Relaxed point defects in Be2ZnSeS2 (Cmc21)

Each is one defect in a periodic cell, named by the atoms that it adds and removes. Nearby atoms may have rearranged, and its site needn't be the most stable one. Unless it was free, the lattice is the bulk crystal's, which may come from another functional.

P in place of one S atom (Be24PS23Se12Zn12, charge +1), relaxed in r2SCAN:
72
Lattice="10.9383 0 0 0 0 -11.8466 5.4691 9.3819 -5.9233" pbc="T T T"
S 7.472 8.393 -16.956
S 14.434 8.418 -16.955
Be 9.004 5.168 -14.812
Be 12.865 5.313 -14.81
Be 7.455 8.3 -14.833
Be 14.488 8.416 -14.839
Zn 5.481 5.117 -14.718
Zn 10.842 8.066 -14.721
Se 10.962 4.312 -14.172
Se 5.475 7.495 -14.171
S 7.431 4.048 -13.992
S 3.482 4.152 -13.991
S 8.915 7.06 -13.966
S 12.899 7.286 -13.99
Be 1.931 0.959 -11.866
Be 9.02 0.965 -11.855
Be 7.401 4.107 -11.861
Be 3.527 4.183 -11.888
Zn 10.965 4.294 -11.758
Be 8.997 7.195 -11.827
Be 12.867 7.276 -11.848
Zn 5.444 1.152 -11.711
Zn 5.482 7.433 -11.747
Se 10.962 1.904 -11.203
Se 5.478 5.047 -11.227
Se 10.924 8.161 -11.192
S 3.455 2.225 -11.101
S 7.463 2.151 -11.004
S 8.964 5.25 -11.014
S 12.921 5.334 -11.028
S 7.468 8.38 -10.975
S 14.431 8.428 -11.03
Be 3.326 2.449 -9.069
Be 7.864 2.339 -9.013
Be 9.008 5.27 -8.889
Be 12.858 5.373 -8.891
Be 7.408 8.376 -8.862
Be 14.479 8.419 -8.89
Zn 11.172 2.043 -8.811
Zn 5.467 5.124 -8.827
Zn 10.905 8.251 -8.767
Se 10.963 4.372 -8.233
Se 5.466 7.474 -8.238
Se 4.699 1.014 -8.111
S 9.064 0.992 -8.078
S 7.431 4.07 -8.06
S 3.461 4.21 -8.057
S 12.903 7.286 -8.061
S 8.954 7.192 -8.047
P 2.334 0.804 -7.942
Be 9.02 0.985 -5.921
Be 3.522 4.14 -5.894
Be 7.402 4.089 -5.909
Be 9.005 7.206 -5.921
Be 12.871 7.262 -5.927
Be 1.984 0.958 -5.818
Zn 10.959 4.28 -5.807
Zn 5.48 7.409 -5.824
Zn 5.386 1.164 -5.702
Se 10.953 1.899 -5.299
Se 5.476 5.037 -5.293
Se 10.93 8.169 -5.266
S 7.422 2.13 -5.136
S 8.961 5.249 -5.101
S 12.917 5.325 -5.094
S 3.452 2.217 -5.008
Be 7.385 2.118 -2.966
Zn 10.954 1.942 -2.872
Be 3.52 2.185 -2.902
Se 5.454 1.231 -2.285
S 1.989 0.95 -2.129
S 8.961 0.975 -2.142

P in place of one S atom (Be24PS23Se12Zn12, atomic moments summing to 0.6 μB), relaxed in r2SCAN:
72
Lattice="10.9383 0 0 0 0 -11.8466 5.4691 9.3819 -5.9233" pbc="T T T"
S 7.466 8.392 -16.966
S 14.427 8.412 -16.939
Be 9.017 5.243 -14.806
Be 12.874 5.282 -14.808
Be 7.479 8.372 -14.835
Be 14.48 8.422 -14.805
Zn 5.475 5.116 -14.694
Zn 10.936 8.208 -14.699
Se 10.951 4.329 -14.162
Se 5.487 7.503 -14.164
S 3.489 4.11 -13.986
S 7.449 4.088 -13.978
S 8.977 7.168 -13.979
S 12.932 7.23 -13.983
Be 1.928 0.963 -11.855
Be 3.53 4.127 -11.858
Be 8.999 0.974 -11.839
Be 7.398 4.104 -11.841
Be 9.002 7.22 -11.839
Be 12.871 7.242 -11.845
Zn 5.464 1.15 -11.743
Zn 10.947 4.27 -11.736
Zn 5.476 7.423 -11.739
Se 10.938 1.896 -11.201
Se 5.466 5.043 -11.203
Se 10.935 8.161 -11.202
S 3.48 2.175 -11.057
S 7.444 2.155 -11.013
S 8.958 5.27 -11.019
S 12.92 5.296 -11.02
S 7.458 8.385 -10.984
S 14.423 8.415 -11.019
Be 3.501 2.231 -8.961
Be 7.4 2.157 -8.884
Be 8.994 5.272 -8.887
Be 12.865 5.298 -8.883
Be 7.407 8.389 -8.87
Be 14.469 8.409 -8.883
Zn 11.009 2.01 -8.773
Zn 5.463 5.119 -8.781
Zn 10.934 8.223 -8.784
Se 5.399 1.212 -8.238
Se 10.932 4.375 -8.236
Se 5.46 7.48 -8.235
S 8.958 0.988 -8.063
S 3.474 4.118 -8.055
S 7.434 4.093 -8.056
S 8.956 7.21 -8.059
S 12.917 7.236 -8.056
P 2.012 0.893 -8.008
Be 1.941 0.951 -5.887
Be 9.001 0.98 -5.924
Be 3.527 4.106 -5.912
Be 7.397 4.106 -5.916
Be 9.008 7.217 -5.929
Be 12.87 7.24 -5.918
Zn 5.457 1.158 -5.805
Zn 10.941 4.264 -5.815
Zn 5.472 7.407 -5.814
Se 10.929 1.896 -5.263
Se 5.466 5.038 -5.268
Se 10.936 8.16 -5.274
S 3.485 2.166 -5.076
S 7.448 2.156 -5.097
S 8.958 5.271 -5.097
S 12.918 5.291 -5.097
Be 7.396 2.145 -2.958
Be 3.534 2.155 -2.953
Zn 10.933 1.961 -2.848
Se 5.463 1.216 -2.318
S 1.982 0.963 -2.137
S 8.945 0.968 -2.131

P in place of one S atom (Be48PS47Se24Zn24, charge -1), relaxed in r2SCAN:
144
Lattice="0 -12.5092 5.9233 10.9383 6.2546 5.9233 -10.9383 6.2546 5.9233" pbc="T T T"
Be -1.929 -0.972 2.971
Be 1.946 -0.958 2.967
Be -3.524 2.142 2.969
Be 3.509 2.141 2.968
Zn -0.006 -4.275 3.069
Zn 0.101 1.905 3.098
Se -0.007 -1.922 3.6
P 2.021 0.948 3.805
S -1.989 0.974 3.783
Be -1.933 -5.275 5.923
Be 1.933 -5.28 5.927
Be -3.527 -2.143 5.923
Be 3.521 -2.145 5.921
Be -1.928 0.989 5.914
Be 1.947 0.974 5.902
Be -7.413 4.11 5.92
Be -3.538 4.112 5.929
Be 3.531 4.1 5.922
Be 7.411 4.109 5.926
Zn -0.001 -8.241 6.043
Zn 0.016 -1.95 6.009
Zn -5.471 1.163 6.027
Zn 5.444 1.173 6.009
Zn -0.001 4.264 5.994
Se -0.011 -10.602 6.557
Se -0.001 -4.341 6.562
Se -5.467 -1.219 6.566
Se 5.465 -1.212 6.56
Se -0.005 1.905 6.587
Se -5.475 5.036 6.569
Se 5.473 5.037 6.566
S -1.988 -7.218 6.748
S 1.984 -7.225 6.748
S -3.483 -4.091 6.749
S -1.981 -0.963 6.748
S -7.456 2.159 6.748
S -3.489 2.162 6.749
S 7.45 2.159 6.747
S -8.953 5.279 6.731
S -1.983 5.289 6.747
S 1.978 5.286 6.748
S 8.956 5.293 6.747
S 3.484 -4.098 6.751
S 1.985 -0.977 6.779
S 3.488 2.172 6.779
Be -1.927 -7.233 8.89
Be 1.931 -7.244 8.896
Be -7.405 -4.11 8.888
Be -3.534 -4.108 8.887
Be 3.534 -4.108 8.888
Be 7.401 -4.106 8.885
Be -9.006 -0.982 8.888
Be -1.933 -0.979 8.884
Be 1.934 -0.988 8.892
Be 9.001 -0.982 8.887
Be -7.401 2.139 8.892
Be -3.534 2.149 8.886
Be 7.404 2.146 8.885
Be 3.536 2.152 8.891
Be -1.937 5.273 8.884
Be 1.932 5.273 8.883
Be -3.527 8.396 8.89
Be 3.536 8.399 8.884
Zn -5.464 -7.408 8.999
Zn 5.464 -7.408 8.998
Zn 0 -4.291 8.981
Zn -5.467 -1.162 8.99
Zn 5.47 -1.153 8.979
Zn -0.006 1.976 8.984
Zn -5.499 5.112 9
Zn 5.472 5.095 8.986
Zn 0.003 8.224 8.992
Se -0.013 -8.16 9.507
Se -5.468 -5.031 9.532
Se 5.472 -5.028 9.532
Se -0.004 -1.912 9.539
Se -5.465 1.211 9.53
Se 5.47 1.22 9.538
Se -0.001 4.352 9.54
Se -5.443 7.489 9.52
Se 5.465 7.476 9.528
S -3.484 -8.414 9.713
S 3.5 -8.393 9.713
S -1.988 -5.282 9.71
S 1.984 -5.284 9.71
S -7.454 -2.16 9.704
S -3.483 -2.162 9.709
S 3.49 -2.161 9.717
S 7.452 -2.161 9.71
S -8.957 0.959 9.71
S -1.988 0.966 9.718
S 1.982 0.967 9.717
S 8.95 0.96 9.709
S -7.45 4.062 9.711
S -3.491 4.097 9.706
S 3.485 4.1 9.717
S 7.452 4.091 9.709
S -1.973 7.22 9.71
S 1.987 7.221 9.709
Be -1.937 -5.275 11.847
Be 1.935 -5.279 11.846
Be 9.01 -5.266 11.847
Be -7.404 -2.152 11.845
Be -3.535 -2.147 11.848
Be 3.537 -2.148 11.85
Be 7.405 -2.146 11.85
Be 1.933 0.981 11.848
Be -3.541 4.113 11.842
Be 3.534 4.111 11.849
Be -1.935 7.237 11.848
Be 1.934 7.235 11.848
Be -9.007 -5.271 11.859
Be -1.938 0.984 11.851
Zn -5.482 -5.094 11.963
Zn 5.474 -5.099 11.953
Zn -0.004 -1.971 11.957
Zn -5.473 1.154 11.95
Zn 5.471 1.159 11.954
Zn -0.003 4.282 11.958
Zn 0.008 10.547 11.959
Se 0.001 -4.349 12.492
Se -5.466 -1.22 12.492
Se 5.469 -1.219 12.497
Se -0.002 1.906 12.503
Se 0 8.16 12.487
S -7.45 -4.084 12.655
S -3.483 -4.093 12.67
S 3.484 -4.095 12.671
S 7.452 -4.091 12.673
S -1.988 -0.963 12.673
S 1.985 -0.967 12.672
S -3.489 2.165 12.67
S 3.484 2.162 12.672
S -1.989 5.288 12.672
S 1.983 5.287 12.674
Be -1.937 -0.979 14.811
Be 1.934 -0.981 14.811
Zn 0.002 1.975 14.933
Se -0.001 -1.907 15.454
Se -0.002 4.352 15.458
S -3.48 -2.158 15.632
S 3.487 -2.163 15.626
S -1.989 0.968 15.627
S 1.987 0.965 15.63
